Relaxed crystal structures

SrLa2IrO6 (P21/c), relaxed in r2SCAN:
{"group": "P2_1/n", "cell": {"a": 5.729, "b": 6.09, "c": 8.374, "beta": 90.23}, "sites": [["La", "4e", 0.9842, 0.0588, 0.2445], ["Sr", "2c", 0, 0.5, 0], ["Ir", "2b", 0.5, 0, 0], ["O", "4e", 0.1269, 0.4344, 0.2737], ["O", "4e", 0.6602, 0.2776, 0.0742], ["O", "4e", 0.2083, 0.1684, 0.9495]]}

Sr29La2O32 (I4/mmm), relaxed in r2SCAN:
{"group": "I4/mmm", "cell": {"a": 10.312, "c": 20.683}, "sites": [["La", "4e", 0, 0, 0.2531], ["Sr", "2b", 0, 0, 0.5], ["Sr", "4c", 0, 0.5, 0], ["Sr", "4d", 0, 0.5, 0.25], ["Sr", "8h", 0.243, 0.243, 0], ["Sr", "8f", 0.25, 0.25, 0.25], ["Sr", "16n", 0, 0.2446, 0.1207], ["Sr", "16n", 0, 0.2538, 0.378], ["O", "4e", 0, 0, 0.1419], ["O", "4e", 0, 0, 0.3731], ["O", "8i", 0.2668, 0, 0], ["O", "8j", 0.2522, 0.5, 0], ["O", "8g", 0, 0.5, 0.1276], ["O", "16m", 0.2491, 0.2491, 0.1253], ["O", "16n", 0, 0.2436, 0.2514]]}

Sr29La2O32 (I4/mmm), relaxed in HSE06:
{"group": "I4/mmm", "cell": {"a": 10.316, "c": 20.606}, "sites": [["La", "4c", 0, 0.5, 0], ["Sr", "2b", 0, 0, 0.5], ["Sr", "4e", 0, 0, 0.253], ["Sr", "4d", 0, 0.5, 0.25], ["Sr", "8h", 0.2427, 0.2427, 0], ["Sr", "8f", 0.25, 0.25, 0.25], ["Sr", "16n", 0, 0.2414, 0.124], ["Sr", "16n", 0, 0.2506, 0.3749], ["O", "4e", 0, 0, 0.1369], ["O", "4e", 0, 0, 0.378], ["O", "8i", 0.2742, 0, 0], ["O", "8j", 0.2441, 0.5, 0], ["O", "8g", 0, 0.5, 0.1216], ["O", "16m", 0.2492, 0.2492, 0.1245], ["O", "16n", 0, 0.252, 0.2511]]}

Sr29La2O32 (C2/m), relaxed in r2SCAN:
{"group": "C2/m", "cell": {"a": 14.607, "b": 14.607, "c": 10.94, "beta": 109.48}, "sites": [["La", "4e", 0.25, 0.25, 0], ["Sr", "2b", 0, 0.5, 0], ["Sr", "4i", 0.2434, 0, 0.0012], ["Sr", "4g", 0, 0.2433, 0], ["Sr", "8j", 0.1827, 0.1208, 0.2484], ["Sr", "8j", 0.9415, 0.1208, 0.2467], ["Sr", "8j", 0.4381, 0.1251, 0.2515], ["Sr", "8j", 0.6871, 0.1252, 0.25], ["Sr", "4i", 0.1257, 0, 0.5068], ["Sr", "4i", 0.3739, 0, 0.4994], ["Sr", "8j", 0.1253, 0.2491, 0.5012], ["O", "8j", 0.1371, 0.1372, 0.001], ["O", "8j", 0.3732, 0.1274, 0.0009], ["O", "4i", 0.0685, 0, 0.2735], ["O", "4i", 0.5619, 0, 0.2477], ["O", "4i", 0.3122, 0, 0.2505], ["O", "4i", 0.8116, 0, 0.2442], ["O", "8j", 0.0624, 0.2495, 0.2493], ["O", "8j", 0.311, 0.2501, 0.2438], ["O", "8j", 0.2516, 0.1259, 0.5023], ["O", "4h", 0, 0.1269, 0.5], ["O", "4h", 0, 0.3751, 0.5]]}

Sr29Ac2O32 (C2/m), relaxed in r2SCAN:
{"group": "C2/m", "cell": {"a": 14.657, "b": 14.655, "c": 10.976, "beta": 109.49}, "sites": [["Ac", "4e", 0.25, 0.25, 0], ["Sr", "2b", 0, 0.5, 0], ["Sr", "4i", 0.2424, 0, 0.0012], ["Sr", "4g", 0, 0.2423, 0], ["Sr", "8j", 0.1824, 0.1202, 0.2497], ["Sr", "8j", 0.9425, 0.1202, 0.2478], ["Sr", "8j", 0.439, 0.1245, 0.2527], ["Sr", "8j", 0.6867, 0.1247, 0.251], ["Sr", "4i", 0.126, 0, 0.5083], ["Sr", "4i", 0.3737, 0, 0.4986], ["Sr", "8j", 0.1253, 0.249, 0.5014], ["O", "8j", 0.134, 0.134, 0.0012], ["O", "8j", 0.3749, 0.1258, 0.001], ["O", "4i", 0.0692, 0, 0.2764], ["O", "4i", 0.5624, 0, 0.2497], ["O", "4i", 0.3121, 0, 0.2505], ["O", "4i", 0.8116, 0, 0.2437], ["O", "8j", 0.0623, 0.2494, 0.2489], ["O", "8j", 0.3122, 0.25, 0.2486], ["O", "8j", 0.2518, 0.1256, 0.5027], ["O", "4h", 0, 0.1267, 0.5], ["O", "4h", 0, 0.3755, 0.5]]}

Sr29Sm2O32 (I4/mmm), relaxed in r2SCAN:
{"group": "I4/mmm", "cell": {"a": 10.296, "c": 20.557}, "sites": [["Sm", "4c", 0, 0.5, 0], ["Sr", "2b", 0, 0, 0.5], ["Sr", "4e", 0, 0, 0.2528], ["Sr", "4d", 0, 0.5, 0.25], ["Sr", "8h", 0.2425, 0.2425, 0], ["Sr", "8f", 0.25, 0.25, 0.25], ["Sr", "16n", 0, 0.2424, 0.1231], ["Sr", "16n", 0, 0.2517, 0.3755], ["O", "4e", 0, 0, 0.136], ["O", "4e", 0, 0, 0.3789], ["O", "8i", 0.2776, 0, 0], ["O", "8j", 0.2388, 0.5, 0], ["O", "8g", 0, 0.5, 0.1185], ["O", "16m", 0.2495, 0.2495, 0.1245], ["O", "16n", 0, 0.2527, 0.251]]}

Sr21Sm2O24 (P2/m), relaxed in r2SCAN:
{"group": "P2/m", "cell": {"a": 10.288, "b": 10.288, "c": 8.105, "beta": 108.37}, "sites": [["Sm", "1d", 0.5, 0, 0], ["Sm", "1b", 0, 0.5, 0], ["Sr", "1e", 0.5, 0.5, 0], ["Sr", "4o", 0.2432, 0.2432, 0.0014], ["Sr", "2m", 0.326, 0, 0.3306], ["Sr", "2m", 0.8404, 0, 0.3213], ["Sr", "4o", 0.0818, 0.2415, 0.3289], ["Sr", "4o", 0.5849, 0.2479, 0.3335], ["Sr", "2n", 0.3327, 0.5, 0.3339], ["Sr", "2n", 0.8351, 0.5, 0.3348], ["O", "2m", 0.2791, 0, 0.0063], ["O", "2i", 0, 0.2776, 0], ["O", "2n", 0.2397, 0.5, 0.0001], ["O", "2j", 0.5, 0.2402, 0], ["O", "2m", 0.0946, 0, 0.3636], ["O", "2m", 0.5778, 0, 0.3141], ["O", "2n", 0.0794, 0.5, 0.3169], ["O", "2n", 0.5827, 0.5, 0.3284], ["O", "4o", 0.3336, 0.2501, 0.3344], ["O", "4o", 0.8337, 0.2522, 0.3311]]}

Sr21Gd2O24 (P2/m), relaxed in r2SCAN:
{"group": "P2/m", "cell": {"a": 10.275, "b": 10.275, "c": 8.096, "beta": 108.37}, "sites": [["Gd", "1d", 0.5, 0, 0], ["Gd", "1b", 0, 0.5, 0], ["Sr", "1e", 0.5, 0.5, 0], ["Sr", "4o", 0.2436, 0.2436, 0.0013], ["Sr", "2m", 0.3265, 0, 0.3299], ["Sr", "2m", 0.8398, 0, 0.3216], ["Sr", "4o", 0.0818, 0.2421, 0.3285], ["Sr", "4o", 0.5848, 0.2477, 0.3331], ["Sr", "2n", 0.3323, 0.5, 0.3337], ["Sr", "2n", 0.8353, 0.5, 0.3344], ["O", "2m", 0.2817, 0, 0.0059], ["O", "2i", 0, 0.2805, 0], ["O", "2n", 0.239, 0.5, 0], ["O", "2j", 0.5, 0.2395, 0], ["O", "2m", 0.0943, 0, 0.3622], ["O", "2m", 0.5773, 0, 0.3122], ["O", "2n", 0.0789, 0.5, 0.3151], ["O", "2n", 0.5827, 0.5, 0.328], ["O", "4o", 0.3336, 0.2499, 0.3343], ["O", "4o", 0.8338, 0.2522, 0.3315]]}

Sr21Eu2O24 (P2/m), relaxed in r2SCAN:
{"group": "P2/m", "cell": {"a": 10.284, "b": 10.28, "c": 8.114, "beta": 108.37}, "sites": [["Eu", "1d", 0.5, 0, 0], ["Eu", "1b", 0, 0.5, 0], ["Sr", "1e", 0.5, 0.5, 0], ["Sr", "4o", 0.246, 0.2459, 0.0014], ["Sr", "2m", 0.3274, 0, 0.3322], ["Sr", "2m", 0.8394, 0, 0.3231], ["Sr", "4o", 0.0824, 0.243, 0.3304], ["Sr", "4o", 0.5844, 0.2481, 0.3331], ["Sr", "2n", 0.3325, 0.5, 0.3339], ["Sr", "2n", 0.8351, 0.5, 0.3343], ["O", "2m", 0.2851, 0, 0.0059], ["O", "2i", 0, 0.2841, 0], ["O", "2n", 0.2436, 0.5, 0.0003], ["O", "2j", 0.5, 0.2438, 0], ["O", "2m", 0.0934, 0, 0.361], ["O", "2m", 0.5784, 0, 0.3187], ["O", "2n", 0.0806, 0.5, 0.322], ["O", "2n", 0.5829, 0.5, 0.33], ["O", "4o", 0.333, 0.2497, 0.3335], ["O", "4o", 0.8338, 0.2514, 0.3307]]}

Sr29La2O32 (Cmmm), relaxed in r2SCAN:
{"group": "Cmmm", "cell": {"a": 10.328, "b": 20.625, "c": 10.33}, "sites": [["La", "2b", 0.5, 0, 0], ["La", "2d", 0, 0, 0.5], ["Sr", "2c", 0.5, 0, 0.5], ["Sr", "8o", 0.2432, 0, 0.2433], ["Sr", "8p", 0.2404, 0.1235, 0], ["Sr", "8n", 0, 0.124, 0.2413], ["Sr", "8q", 0.2504, 0.1256, 0.5], ["Sr", "8n", 0, 0.3748, 0.2509], ["Sr", "4i", 0, 0.2539, 0], ["Sr", "4j", 0, 0.2489, 0.5], ["Sr", "8m", 0.25, 0.25, 0.2482], ["O", "4g", 0.2734, 0, 0], ["O", "4k", 0, 0, 0.2742], ["O", "4h", 0.2454, 0, 0.5], ["O", "4l", 0, 0.5, 0.2464], ["O", "4i", 0, 0.1369, 0], ["O", "4i", 0, 0.3796, 0], ["O", "4j", 0, 0.1221, 0.5], ["O", "4j", 0, 0.3759, 0.5], ["O", "16r", 0.2494, 0.1245, 0.2497], ["O", "4e", 0.25, 0.25, 0], ["O", "4f", 0.25, 0.25, 0.5], ["O", "8n", 0, 0.2509, 0.2523]]}
